Relaxed structures from a DFT study of these cases:
- a 2-atom Ru cluster on Si(100)-(2×1), with one Cl on each dimer atom
- a single Ru adatom on Si(100)-(2×1), with one Cl on each dimer atom
- a 3-atom Ru cluster on Si(100)-(2×1), with one Cl on each dimer atom

They can include metastable forms and reference structures, such as a clean host or a free molecule. Learned potentials proposed many of the starting structures, and made any amorphous part.

A slab (Cl8H16RuSi56, net moment 2 μB), relaxed in r2SCAN+rVV10 with the first 32 atoms held:
81
Lattice="10.8715 0 0 0 10.8715 0 0 0 29.4" pbc="T T F"
H 0.806 0.807 2.004
H 6.24 0.805 2
H 1.913 1.914 2.004
H 7.35 1.915 2
H 3.524 3.525 2.004
H 8.958 3.523 2
H 4.631 4.632 2.004
H 10.068 4.633 2
H 0.804 6.241 2
H 6.241 6.242 2.004
H 1.914 7.351 2
H 7.349 7.35 2.004
H 3.522 8.959 2
H 8.959 8.96 2.004
H 4.632 10.069 2
H 10.066 10.068 2.004
Si 0 0.001 2.927
Si 5.436 0.001 2.927
Si 2.718 2.719 2.927
Si 8.154 2.719 2.927
Si 0 5.437 2.927
Si 5.436 5.437 2.927
Si 2.718 8.155 2.927
Si 8.154 8.155 2.927
Si 4.077 1.36 4.286
Si 9.513 1.36 4.286
Si 1.359 4.078 4.286
Si 6.795 4.078 4.286
Si 4.077 6.796 4.286
Si 9.513 6.796 4.286
Si 1.359 9.514 4.286
Si 6.795 9.514 4.286
Si 8.144 0.018 5.639
Si 5.452 2.709 5.639
Si 10.85 2.741 5.647
Si 2.702 5.447 5.639
Si 8.175 5.415 5.647
Si 0.01 8.139 5.639
Si 5.42 8.171 5.644
Si 2.735 10.856 5.644
Si 1.359 1.361 6.928
Si 4.077 4.078 6.941
Si 6.795 6.796 6.928
Si 9.513 9.514 6.941
Si 6.831 1.397 7.048
Si 1.323 6.76 7.048
Si 4.077 9.514 7.047
Si 9.513 4.078 7.083
Si 2.723 2.704 8.259
Si 5.432 5.452 8.259
Si 8.139 8.159 8.259
Si 0.015 10.868 8.259
Si 5.478 0.043 8.389
Si 2.676 8.112 8.389
Si 8.165 2.731 8.493
Si 10.86 5.426 8.493
Si 9.588 1.289 9.741
Si 4.046 1.41 9.723
Si 1.43 4.003 9.741
Si 6.724 4.154 9.741
Si 4.108 6.745 9.722
Si 9.437 6.867 9.741
Si 1.309 9.545 9.723
Ru 4.078 9.513 9.734
Si 6.846 9.483 9.722
Si 2.26 0.46 10.939
Si 0.53 2.189 10.947
Si 7.623 5.968 10.948
Si 5.893 7.698 10.938
Si 4.937 3.219 10.957
Si 3.217 4.937 10.957
Si 10.372 8.654 10.957
Si 8.654 10.374 10.957
Cl 0.052 2.667 12.893
Cl 5.434 2.731 12.893
Cl 2.721 5.425 12.893
Cl 8.1 5.491 12.894
Cl 5.426 8.165 12.891
Cl 10.859 8.157 12.893
Cl 2.725 10.865 12.893
Cl 8.166 10.87 12.893

A slab (Cl8H16RuSi56, net moment 2 μB), relaxed in r2SCAN+rVV10 with the first 32 atoms held:
81
Lattice="10.8715 0 0 0 10.8715 0 0 0 29.4" pbc="T T F"
H 0.806 0.807 2.004
H 6.24 0.805 2
H 1.913 1.914 2.004
H 7.35 1.915 2
H 3.524 3.525 2.004
H 8.958 3.523 2
H 4.631 4.632 2.004
H 10.068 4.633 2
H 0.804 6.241 2
H 6.241 6.242 2.004
H 1.914 7.351 2
H 7.349 7.35 2.004
H 3.522 8.959 2
H 8.959 8.96 2.004
H 4.632 10.069 2
H 10.066 10.068 2.004
Si 0 0.001 2.927
Si 5.436 0.001 2.927
Si 2.718 2.719 2.927
Si 8.154 2.719 2.927
Si 0 5.437 2.927
Si 5.436 5.437 2.927
Si 2.718 8.155 2.927
Si 8.154 8.155 2.927
Si 4.077 1.36 4.286
Si 9.513 1.36 4.286
Si 1.359 4.078 4.286
Si 6.795 4.078 4.286
Si 4.077 6.796 4.286
Si 9.513 6.796 4.286
Si 1.359 9.514 4.286
Si 6.795 9.514 4.286
Si 8.138 0.011 5.64
Si 5.446 2.703 5.64
Si 10.856 2.735 5.643
Si 8.17 5.421 5.643
Si 2.708 5.453 5.64
Si 0.017 8.145 5.64
Si 5.414 8.177 5.646
Si 2.74 10.851 5.647
Si 1.36 1.36 6.929
Si 4.077 4.078 6.942
Si 6.794 6.797 6.929
Si 9.513 9.514 6.942
Si 9.513 4.078 7.044
Si 6.76 1.325 7.05
Si 1.394 6.831 7.05
Si 4.077 9.514 7.082
Si 10.868 0.016 8.26
Si 2.703 2.723 8.26
Si 5.451 5.433 8.26
Si 8.158 8.14 8.26
Si 8.114 2.679 8.389
Si 0.04 5.477 8.388
Si 2.729 8.166 8.493
Si 5.425 10.861 8.493
Si 9.547 1.311 9.725
Si 4.002 1.431 9.742
Si 1.407 4.044 9.725
Si 6.746 4.112 9.725
Ru 9.513 4.079 9.729
Si 4.152 6.725 9.742
Si 9.479 6.845 9.725
Si 6.865 9.439 9.742
Si 1.289 9.589 9.742
Si 2.19 0.529 10.95
Si 0.461 2.258 10.943
Si 7.693 5.898 10.943
Si 5.964 7.627 10.949
Si 4.937 3.218 10.957
Si 3.217 4.938 10.957
Si 10.373 8.654 10.957
Si 8.653 10.374 10.956
Cl 2.671 0.048 12.893
Cl 5.423 2.722 12.893
Cl 10.866 2.724 12.897
Cl 2.731 5.436 12.893
Cl 8.158 5.433 12.897
Cl 5.483 8.108 12.893
Cl 10.87 8.168 12.893
Cl 8.156 10.86 12.893

A slab (Cl8H16RuSi56, net moment 2 μB), relaxed in PBEsol with the first 32 atoms held:
81
Lattice="10.8715 0 0 0 10.8715 0 0 0 29.4" pbc="T T F"
H 0.806 0.807 2.004
H 6.24 0.805 2
H 1.913 1.914 2.004
H 7.35 1.915 2
H 3.524 3.525 2.004
H 8.958 3.523 2
H 4.631 4.632 2.004
H 10.068 4.633 2
H 0.804 6.241 2
H 6.241 6.242 2.004
H 1.914 7.351 2
H 7.349 7.35 2.004
H 3.522 8.959 2
H 8.959 8.96 2.004
H 4.632 10.069 2
H 10.066 10.068 2.004
Si 0 0.001 2.927
Si 5.436 0.001 2.927
Si 2.718 2.719 2.927
Si 8.154 2.719 2.927
Si 0 5.437 2.927
Si 5.436 5.437 2.927
Si 2.718 8.155 2.927
Si 8.154 8.155 2.927
Si 4.077 1.36 4.286
Si 9.513 1.36 4.286
Si 1.359 4.078 4.286
Si 6.795 4.078 4.286
Si 4.077 6.796 4.286
Si 9.513 6.796 4.286
Si 1.359 9.514 4.286
Si 6.795 9.514 4.286
Si 8.148 0.015 5.636
Si 5.45 2.713 5.636
Si 10.85 2.741 5.642
Si 2.704 5.443 5.636
Si 8.176 5.415 5.642
Si 0.006 8.141 5.636
Si 5.418 8.173 5.641
Si 2.736 10.854 5.641
Si 1.359 1.36 6.919
Si 4.077 4.078 6.944
Si 6.795 6.796 6.919
Si 9.513 9.514 6.944
Si 6.844 1.41 7.034
Si 1.31 6.747 7.034
Si 4.077 9.514 7.044
Si 9.513 4.078 7.071
Si 5.49 0.055 8.35
Si 2.724 2.695 8.256
Si 5.43 5.461 8.256
Si 2.664 8.101 8.35
Si 8.13 8.161 8.256
Si 0.025 10.867 8.256
Si 8.172 2.738 8.485
Si 10.853 5.418 8.485
Ru 4.077 9.513 9.645
Si 9.592 1.291 9.728
Si 4.048 1.38 9.704
Si 1.428 3.998 9.727
Si 6.726 4.158 9.728
Si 4.106 6.775 9.704
Si 9.433 6.864 9.727
Si 1.339 9.543 9.704
Si 6.815 9.485 9.704
Si 2.273 0.446 10.935
Si 0.546 2.173 10.933
Si 4.934 3.214 10.924
Si 3.22 4.941 10.924
Si 7.608 5.983 10.933
Si 5.88 7.71 10.935
Si 10.377 8.657 10.924
Si 8.649 10.37 10.924
Cl 2.713 0.006 12.902
Cl 0.078 2.641 12.887
Cl 5.416 2.75 12.873
Cl 2.738 5.406 12.873
Cl 8.075 5.516 12.887
Cl 5.441 8.15 12.902
Cl 10.841 8.174 12.873
Cl 8.185 10.853 12.873

A slab (Cl8H16RuSi56, net moment 2 μB), relaxed in rev-vdW-DF2 with the first 32 atoms held:
81
Lattice="10.8715 0 0 0 10.8715 0 0 0 29.4" pbc="T T F"
H 0.806 0.807 2.004
H 6.24 0.805 2
H 1.913 1.914 2.004
H 7.35 1.915 2
H 3.524 3.525 2.004
H 8.958 3.523 2
H 4.631 4.632 2.004
H 10.068 4.633 2
H 0.804 6.241 2
H 6.241 6.242 2.004
H 1.914 7.351 2
H 7.349 7.35 2.004
H 3.522 8.959 2
H 8.959 8.96 2.004
H 4.632 10.069 2
H 10.066 10.068 2.004
Si 0 0.001 2.927
Si 5.436 0.001 2.927
Si 2.718 2.719 2.927
Si 8.154 2.719 2.927
Si 0 5.437 2.927
Si 5.436 5.437 2.927
Si 2.718 8.155 2.927
Si 8.154 8.155 2.927
Si 4.077 1.36 4.286
Si 9.513 1.36 4.286
Si 1.359 4.078 4.286
Si 6.795 4.078 4.286
Si 4.077 6.796 4.286
Si 9.513 6.796 4.286
Si 1.359 9.514 4.286
Si 6.795 9.514 4.286
Si 5.449 2.713 5.65
Si 2.705 5.443 5.65
Si 0.007 8.142 5.65
Si 8.148 0.015 5.65
Si 10.851 2.74 5.656
Si 8.175 5.416 5.656
Si 5.421 8.17 5.654
Si 2.733 10.858 5.654
Si 1.358 1.362 6.948
Si 6.796 6.795 6.947
Si 4.077 4.078 6.969
Si 9.513 9.514 6.969
Si 6.837 1.403 7.061
Si 9.513 4.078 7.096
Si 1.317 6.754 7.061
Si 4.077 9.514 7.061
Si 2.721 2.7 8.293
Si 5.434 5.456 8.292
Si 8.135 8.157 8.293
Si 0.019 10.87 8.293
Si 5.484 0.05 8.398
Si 2.67 8.106 8.397
Si 8.168 2.733 8.517
Si 10.858 5.423 8.517
Ru 4.077 9.513 9.714
Si 9.584 1.293 9.777
Si 4.036 1.39 9.762
Si 1.426 4.007 9.777
Si 6.728 4.149 9.777
Si 4.118 6.766 9.761
Si 9.441 6.863 9.777
Si 6.825 9.473 9.761
Si 1.329 9.554 9.762
Si 2.252 0.468 11.007
Si 0.518 2.201 11
Si 4.938 3.21 10.995
Si 3.216 4.946 10.995
Si 7.635 5.956 11
Si 5.902 7.689 11.007
Si 10.381 8.653 10.995
Si 8.645 10.375 10.995
Cl 8.155 0.007 12.945
Cl 0.019 2.701 12.95
Cl 5.443 2.72 12.944
Cl 2.712 5.436 12.945
Cl 8.134 5.457 12.95
Cl -0.001 8.148 12.944
Cl 2.712 0.007 12.978
Cl 5.441 8.149 12.978

A slab (Cl8H16Ru2Si56), relaxed in r2SCAN+rVV10 with the first 32 atoms held:
82
Lattice="10.8715 0 0 0 10.8715 0 0 0 29.4" pbc="T T F"
H 0.806 0.807 2.004
H 6.24 0.805 2
H 1.913 1.914 2.004
H 7.35 1.915 2
H 3.524 3.525 2.004
H 8.958 3.523 2
H 4.631 4.632 2.004
H 10.068 4.633 2
H 0.804 6.241 2
H 6.241 6.242 2.004
H 1.914 7.351 2
H 7.349 7.35 2.004
H 3.522 8.959 2
H 8.959 8.96 2.004
H 4.632 10.069 2
H 10.066 10.068 2.004
Si 0 0.001 2.927
Si 5.436 0.001 2.927
Si 2.718 2.719 2.927
Si 8.154 2.719 2.927
Si 0 5.437 2.927
Si 5.436 5.437 2.927
Si 2.718 8.155 2.927
Si 8.154 8.155 2.927
Si 4.077 1.36 4.286
Si 9.513 1.36 4.286
Si 1.359 4.078 4.286
Si 6.795 4.078 4.286
Si 4.077 6.796 4.286
Si 9.513 6.796 4.286
Si 1.359 9.514 4.286
Si 6.795 9.514 4.286
Si 5.44 2.695 5.644
Si 2.701 5.422 5.636
Si 8.178 5.433 5.645
Si 0.01 8.143 5.648
Si 5.451 8.172 5.636
Si 2.73 10.863 5.647
Si 8.12 0.024 5.655
Si 10.85 2.752 5.655
Si 1.346 1.366 6.952
Si 4.053 4.039 6.955
Si 1.319 6.731 7.028
Si 6.833 6.819 6.955
Si 9.507 9.528 6.952
Si 4.142 9.554 7.028
Si 6.753 1.349 7.08
Si 9.524 4.119 7.082
Si 5.463 5.41 8.211
Si 2.85 8.023 8.238
Si 10.86 0.013 8.27
Si 2.694 2.688 8.326
Si 8.185 8.178 8.324
Si 8.11 2.762 8.4
Si 5.421 0.011 8.552
Si 10.863 5.452 8.552
Si 6.72 4.153 9.717
Si 4.172 6.701 9.65
Si 1.383 3.977 9.796
Si 1.654 9.215 9.757
Si 6.896 9.49 9.795
Si 3.969 1.408 9.855
Si 9.465 6.907 9.854
Si 9.281 1.591 10.033
Ru 0.086 10.795 10.502
Si 3.202 4.969 10.913
Si 5.904 7.671 10.913
Si 4.924 3.26 10.964
Si 7.614 5.95 10.964
Si 0.322 2.324 11.134
Si 8.552 10.546 11.135
Si 2.265 0.418 11.217
Si 10.447 8.617 11.215
Ru 1.721 9.147 11.935
Cl 2.691 5.644 12.805
Cl 5.229 8.184 12.804
Cl 5.433 2.828 12.914
Cl 8.045 5.444 12.914
Cl 0.092 2.993 13.075
Cl 7.883 10.779 13.075
Cl 2.863 0.256 13.28
Cl 10.623 8.013 13.278

A slab (Cl8H16Ru2Si56), relaxed in r2SCAN+rVV10 with the first 32 atoms held:
82
Lattice="10.8715 0 0 0 10.8715 0 0 0 29.4" pbc="T T F"
H 0.806 0.807 2.004
H 6.24 0.805 2
H 1.913 1.914 2.004
H 7.35 1.915 2
H 3.524 3.525 2.004
H 8.958 3.523 2
H 4.631 4.632 2.004
H 10.068 4.633 2
H 0.804 6.241 2
H 6.241 6.242 2.004
H 1.914 7.351 2
H 7.349 7.35 2.004
H 3.522 8.959 2
H 8.959 8.96 2.004
H 4.632 10.069 2
H 10.066 10.068 2.004
Si 0 0.001 2.927
Si 5.436 0.001 2.927
Si 2.718 2.719 2.927
Si 8.154 2.719 2.927
Si 0 5.437 2.927
Si 5.436 5.437 2.927
Si 2.718 8.155 2.927
Si 8.154 8.155 2.927
Si 4.077 1.36 4.286
Si 9.513 1.36 4.286
Si 1.359 4.078 4.286
Si 6.795 4.078 4.286
Si 4.077 6.796 4.286
Si 9.513 6.796 4.286
Si 1.359 9.514 4.286
Si 6.795 9.514 4.286
Si 8.171 0.018 5.639
Si 5.442 2.711 5.65
Si 8.163 5.409 5.645
Si 5.418 8.142 5.632
Si 0.021 8.156 5.64
Si 2.729 10.858 5.647
Si 10.843 2.737 5.659
Si 2.693 5.471 5.651
Si 6.776 6.763 6.943
Si 1.359 1.366 6.959
Si 6.856 1.4 7.025
Si 4.053 4.085 6.958
Si 4.032 9.443 7.027
Si 9.561 9.544 6.963
Si 9.475 4.06 7.087
Si 1.366 6.842 7.067
Si 8.184 8.127 8.203
Si 5.564 10.738 8.233
Si 0.046 0.021 8.348
Si 2.681 2.752 8.284
Si 5.417 5.411 8.305
Si 10.832 5.49 8.391
Si 2.696 8.166 8.546
Si 8.136 2.72 8.553
Si 6.895 9.421 9.642
Si 9.434 6.87 9.716
Si 4.397 1.071 9.768
Si 9.618 1.341 9.804
Si 6.675 4.129 9.837
Si 4.105 6.698 9.773
Si 1.335 9.62 9.881
Si 1.164 4.293 9.982
Ru 2.753 2.555 10.521
Si 5.911 7.697 10.899
Si 8.625 10.387 10.911
Si 7.626 5.978 10.958
Si 10.334 8.657 10.968
Si 0.382 2.441 11.128
Si 3.09 5.024 11.127
Si 4.916 3.225 11.184
Si 2.424 0.363 11.305
Ru 4.568 1.056 11.939
Cl 7.913 0.023 12.795
Cl 5.365 8.379 12.78
Cl 8.093 5.561 12.92
Cl 10.687 8.066 12.909
Cl 10.536 2.733 13.04
Cl 2.771 5.703 13.05
Cl 5.62 2.946 13.244
Cl 2.114 10.71 13.315

A slab (Cl8H16Ru2Si56), relaxed in r2SCAN+rVV10 with the first 32 atoms held:
82
Lattice="10.8715 0 0 0 10.8715 0 0 0 29.4" pbc="T T F"
H 0.806 0.807 2.004
H 6.24 0.805 2
H 1.913 1.914 2.004
H 7.35 1.915 2
H 3.524 3.525 2.004
H 8.958 3.523 2
H 4.631 4.632 2.004
H 10.068 4.633 2
H 0.804 6.241 2
H 6.241 6.242 2.004
H 1.914 7.351 2
H 7.349 7.35 2.004
H 3.522 8.959 2
H 8.959 8.96 2.004
H 4.632 10.069 2
H 10.066 10.068 2.004
Si 0 0.001 2.927
Si 5.436 0.001 2.927
Si 2.718 2.719 2.927
Si 8.154 2.719 2.927
Si 0 5.437 2.927
Si 5.436 5.437 2.927
Si 2.718 8.155 2.927
Si 8.154 8.155 2.927
Si 4.077 1.36 4.286
Si 9.513 1.36 4.286
Si 1.359 4.078 4.286
Si 6.795 4.078 4.286
Si 4.077 6.796 4.286
Si 9.513 6.796 4.286
Si 1.359 9.514 4.286
Si 6.795 9.514 4.286
Si 2.738 -0.001 5.633
Si 8.128 0.023 5.641
Si 10.85 2.747 5.645
Si 2.709 5.446 5.634
Si 0.007 8.134 5.621
Si 5.423 8.171 5.633
Si 5.466 2.692 5.66
Si 8.168 5.412 5.677
Si 1.358 1.373 6.927
Si 4.09 4.082 6.945
Si 9.494 9.502 6.914
Si 1.351 6.795 7.01
Si 6.741 6.774 6.962
Si 4.121 9.558 7.026
Si 6.812 1.345 7.104
Si 9.534 4.066 7.113
Si 10.841 0.016 8.217
Si 8.136 8.133 8.239
Si 2.757 2.695 8.26
Si 2.723 8.198 8.307
Si 5.361 5.46 8.355
Si 8.171 2.697 8.51
Si 0.115 5.401 8.484
Si 5.476 10.834 8.517
Si 9.473 6.788 9.624
Si 1.333 9.579 9.582
Si 4.045 1.403 9.743
Si 6.724 4.117 9.741
Si 3.743 6.634 9.685
Si 9.585 1.242 9.778
Si 1.535 3.949 9.802
Si 6.863 9.35 9.803
Ru 1.888 5.922 10.818
Si 10.485 8.541 10.759
Si 2.249 0.412 10.907
Si 0.551 2.127 10.986
Si 7.78 5.835 10.954
Si 8.75 10.232 10.989
Si 5.082 3.073 11.063
Si 6.075 7.496 11.106
Si 3.608 4.796 11.887
Ru 4.015 7.047 11.918
Cl 0.553 7.565 12.437
Cl 6.016 2.13 12.654
Cl 2.79 10.588 12.787
Cl 0.015 2.558 12.928
Cl 8.372 5.294 12.853
Cl 8.497 10.556 13.01
Cl 5.794 8.264 13.122
Cl 3.165 4.076 13.796

A slab (Cl8H16Ru2Si56), relaxed in PBEsol with the first 32 atoms held:
82
Lattice="10.8715 0 0 0 10.8715 0 0 0 29.4" pbc="T T F"
H 0.806 0.807 2.004
H 6.24 0.805 2
H 1.913 1.914 2.004
H 7.35 1.915 2
H 3.524 3.525 2.004
H 8.958 3.523 2
H 4.631 4.632 2.004
H 10.068 4.633 2
H 0.804 6.241 2
H 6.241 6.242 2.004
H 1.914 7.351 2
H 7.349 7.35 2.004
H 3.522 8.959 2
H 8.959 8.96 2.004
H 4.632 10.069 2
H 10.066 10.068 2.004
Si 0 0.001 2.927
Si 5.436 0.001 2.927
Si 2.718 2.719 2.927
Si 8.154 2.719 2.927
Si 0 5.437 2.927
Si 5.436 5.437 2.927
Si 2.718 8.155 2.927
Si 8.154 8.155 2.927
Si 4.077 1.36 4.286
Si 9.513 1.36 4.286
Si 1.359 4.078 4.286
Si 6.795 4.078 4.286
Si 4.077 6.796 4.286
Si 9.513 6.796 4.286
Si 1.359 9.514 4.286
Si 6.795 9.514 4.286
Si 2.736 0 5.626
Si 8.126 0.025 5.636
Si 10.846 2.752 5.646
Si 2.71 5.445 5.632
Si 0.006 8.134 5.614
Si 5.422 8.171 5.628
Si 5.465 2.694 5.659
Si 8.177 5.407 5.675
Si 1.354 1.37 6.918
Si 4.09 4.084 6.948
Si 6.745 6.769 6.946
Si 9.493 9.502 6.903
Si 1.348 6.795 6.995
Si 4.123 9.566 7.012
Si 6.812 1.347 7.096
Si 9.547 4.076 7.126
Si 10.839 0.012 8.207
Si 8.134 8.131 8.221
Si 2.754 2.684 8.255
Si 2.721 8.198 8.279
Si 5.38 5.46 8.354
Si 8.173 2.693 8.501
Si 0.142 5.41 8.498
Si 5.476 10.836 8.503
Si 3.733 6.623 9.645
Si 9.458 6.773 9.604
Si 1.329 9.562 9.562
Si 4.039 1.39 9.738
Si 6.717 4.095 9.741
Si 9.576 1.23 9.763
Si 1.533 3.924 9.806
Si 6.844 9.333 9.774
Ru 1.839 5.945 10.737
Si 10.47 8.529 10.726
Si 2.238 0.393 10.89
Si 7.761 5.827 10.938
Si 0.545 2.099 10.98
Si 6.032 7.465 11.04
Si 8.729 10.215 10.962
Si 5.04 3.085 11.054
Si 3.555 4.821 11.83
Ru 3.967 7.067 11.869
Cl 0.601 7.485 12.348
Cl 5.937 2.194 12.696
Cl 2.753 10.573 12.78
Cl 0.013 2.502 12.932
Cl 8.349 5.335 12.854
Cl 8.422 10.56 12.975
Cl 5.723 8.252 13.06
Cl 3.098 4.117 13.743

A slab (Cl8H16Ru2Si56), relaxed in rev-vdW-DF2 with the first 32 atoms held:
82
Lattice="10.8715 0 0 0 10.8715 0 0 0 29.4" pbc="T T F"
H 0.806 0.807 2.004
H 6.24 0.805 2
H 1.913 1.914 2.004
H 7.35 1.915 2
H 3.524 3.525 2.004
H 8.958 3.523 2
H 4.631 4.632 2.004
H 10.068 4.633 2
H 0.804 6.241 2
H 6.241 6.242 2.004
H 1.914 7.351 2
H 7.349 7.35 2.004
H 3.522 8.959 2
H 8.959 8.96 2.004
H 4.632 10.069 2
H 10.066 10.068 2.004
Si 0 0.001 2.927
Si 5.436 0.001 2.927
Si 2.718 2.719 2.927
Si 8.154 2.719 2.927
Si 0 5.437 2.927
Si 5.436 5.437 2.927
Si 2.718 8.155 2.927
Si 8.154 8.155 2.927
Si 4.077 1.36 4.286
Si 9.513 1.36 4.286
Si 1.359 4.078 4.286
Si 6.795 4.078 4.286
Si 4.077 6.796 4.286
Si 9.513 6.796 4.286
Si 1.359 9.514 4.286
Si 6.795 9.514 4.286
Si 2.736 0.001 5.642
Si 2.711 5.445 5.644
Si 0.006 8.134 5.631
Si 5.425 8.169 5.643
Si 8.129 0.021 5.651
Si 5.466 2.693 5.671
Si 10.85 2.747 5.655
Si 8.167 5.413 5.686
Si 1.357 1.372 6.948
Si 9.495 9.502 6.936
Si 4.092 4.085 6.969
Si 1.352 6.795 7.025
Si 6.74 6.773 6.984
Si 4.123 9.561 7.038
Si 6.812 1.344 7.119
Si 9.534 4.067 7.129
Si 10.84 0.016 8.25
Si 2.759 2.692 8.289
Si 8.137 8.132 8.268
Si 2.724 8.201 8.327
Si 5.362 5.465 8.395
Si 8.169 2.697 8.533
Si 0.121 5.397 8.507
Si 5.476 10.834 8.54
Si 1.338 9.575 9.62
Si 3.729 6.637 9.722
Si 9.478 6.78 9.657
Si 9.581 1.246 9.815
Si 4.047 1.398 9.782
Si 1.535 3.948 9.836
Si 6.721 4.11 9.782
Si 6.855 9.346 9.838
Si 10.485 8.537 10.8
Ru 1.872 5.926 10.876
Si 2.25 0.408 10.955
Si 0.551 2.127 11.032
Si 7.79 5.823 11
Si 8.745 10.231 11.032
Si 5.078 3.068 11.116
Si 6.077 7.484 11.143
Si 3.604 4.793 11.957
Ru 4.009 7.056 11.967
Cl 0.555 7.557 12.497
Cl 6.032 2.108 12.703
Cl 8.385 5.282 12.914
Cl 2.793 10.587 12.85
Cl 0.012 2.559 12.988
Cl 8.502 10.55 13.07
Cl 5.793 8.273 13.177
Cl 3.164 4.063 13.878

A slab (Cl8H16Ru3Si56), relaxed in r2SCAN+rVV10 with the first 32 atoms held:
83
Lattice="10.8715 0 0 0 10.8715 0 0 0 29.4" pbc="T T F"
H 0.806 0.807 2.004
H 6.24 0.805 2
H 1.913 1.914 2.004
H 7.35 1.915 2
H 3.524 3.525 2.004
H 8.958 3.523 2
H 4.631 4.632 2.004
H 10.068 4.633 2
H 0.804 6.241 2
H 6.241 6.242 2.004
H 1.914 7.351 2
H 7.349 7.35 2.004
H 3.522 8.959 2
H 8.959 8.96 2.004
H 4.632 10.069 2
H 10.066 10.068 2.004
Si 0 0.001 2.927
Si 5.436 0.001 2.927
Si 2.718 2.719 2.927
Si 8.154 2.719 2.927
Si 0 5.437 2.927
Si 5.436 5.437 2.927
Si 2.718 8.155 2.927
Si 8.154 8.155 2.927
Si 4.077 1.36 4.286
Si 9.513 1.36 4.286
Si 1.359 4.078 4.286
Si 6.795 4.078 4.286
Si 4.077 6.796 4.286
Si 9.513 6.796 4.286
Si 1.359 9.514 4.286
Si 6.795 9.514 4.286
Si 10.854 2.718 5.628
Si 8.132 5.421 5.629
Si 2.719 5.455 5.628
Si 0.016 8.177 5.629
Si 8.142 0.009 5.674
Si 5.463 2.697 5.654
Si 5.428 8.167 5.674
Si 2.74 10.846 5.655
Si 1.345 1.338 6.936
Si 4.1 4.093 6.935
Si 9.369 3.951 6.973
Si 6.809 6.792 6.982
Si 1.485 6.94 6.973
Si 9.517 9.5 6.982
Si 6.785 1.346 7.101
Si 4.091 9.523 7.101
Si 10.719 5.589 7.905
Si 2.752 2.687 8.221
Si 0 0.007 8.315
Si 5.431 5.438 8.316
Si 8.278 8.03 8.337
Si 5.459 10.849 8.535
Si 8.069 2.661 8.589
Si 2.776 8.239 8.59
Si 1.303 4.138 9.34
Ru 9.811 4.138 9.428
Ru 1.291 6.502 9.427
Si 9.555 1.287 9.809
Si 3.995 1.443 9.786
Si 6.678 4.117 9.828
Si 4.153 6.754 9.811
Si 6.929 9.381 9.764
Si 1.321 9.633 9.828
Si 9.65 6.659 9.854
Si 2.154 0.625 11.02
Si 4.816 3.282 11.022
Si 7.732 5.872 11.024
Si 6.015 7.605 11.021
Si 10.438 8.579 11.023
Si 8.705 10.296 11.021
Si 0.396 2.342 11.064
Si 3.101 5.04 11.067
Ru 0.903 4.538 11.541
Cl 2.653 0.153 12.966
Cl 5.291 2.78 12.967
Cl 8.179 5.38 12.985
Cl 0.056 8.131 12.985
Cl 5.517 8.111 12.959
Cl 8.199 10.794 12.958
Cl 10.789 2.761 13.118
Cl 2.681 5.514 13.122

A slab (Cl8H16Ru3Si56), relaxed in r2SCAN+rVV10 with the first 32 atoms held:
83
Lattice="10.8715 0 0 0 10.8715 0 0 0 29.4" pbc="T T F"
H 0.806 0.807 2.004
H 6.24 0.805 2
H 1.913 1.914 2.004
H 7.35 1.915 2
H 3.524 3.525 2.004
H 8.958 3.523 2
H 4.631 4.632 2.004
H 10.068 4.633 2
H 0.804 6.241 2
H 6.241 6.242 2.004
H 1.914 7.351 2
H 7.349 7.35 2.004
H 3.522 8.959 2
H 8.959 8.96 2.004
H 4.632 10.069 2
H 10.066 10.068 2.004
Si 0 0.001 2.927
Si 5.436 0.001 2.927
Si 2.718 2.719 2.927
Si 8.154 2.719 2.927
Si 0 5.437 2.927
Si 5.436 5.437 2.927
Si 2.718 8.155 2.927
Si 8.154 8.155 2.927
Si 4.077 1.36 4.286
Si 9.513 1.36 4.286
Si 1.359 4.078 4.286
Si 6.795 4.078 4.286
Si 4.077 6.796 4.286
Si 9.513 6.796 4.286
Si 1.359 9.514 4.286
Si 6.795 9.514 4.286
Si 8.123 0.013 5.63
Si 8.161 5.421 5.625
Si 0.016 8.148 5.625
Si 5.425 8.186 5.63
Si 5.454 2.695 5.676
Si 10.85 2.737 5.657
Si 2.7 5.458 5.657
Si 2.742 10.854 5.676
Si 6.766 6.764 6.907
Si 9.544 9.542 6.907
Si 1.363 1.377 6.955
Si 4.06 4.074 6.954
Si 6.79 1.309 7.082
Si 9.521 4.13 7.059
Si 1.308 6.788 7.059
Si 4.129 9.519 7.081
Si 8.219 8.09 8.143
Si 0.001 0.032 8.276
Si 2.608 2.829 8.301
Si 5.405 5.436 8.276
Si 5.13 0.307 8.548
Si 8.198 2.908 8.542
Si 10.821 5.487 8.539
Si 2.529 8.11 8.543
Si 6.803 9.505 9.244
Ru 7.232 0.936 9.416
Ru 4.5 9.078 9.415
Si 9.608 1.399 9.688
Si 4.038 6.7 9.688
Si 1.351 4.086 9.821
Si 6.686 4.223 9.814
Si 9.382 6.926 9.796
Si 1.214 9.622 9.815
Si 3.821 1.616 9.877
Si 0.411 2.289 11.041
Si 3.148 5.026 11.042
Si 7.52 6.084 10.986
Si 5.809 7.79 10.995
Si 10.225 8.789 10.987
Si 8.518 10.499 10.996
Si 2.098 0.569 11.056
Si 4.869 3.339 11.056
Ru 6.304 10.004 11.411
Cl 10.698 2.82 12.946
Cl 2.618 5.609 12.947
Cl 2.644 0.062 12.982
Cl 7.991 0.13 13.031
Cl 5.376 2.792 12.981
Cl 7.983 5.661 12.95
Cl 5.305 8.318 13.03
Cl 10.648 8.325 12.951
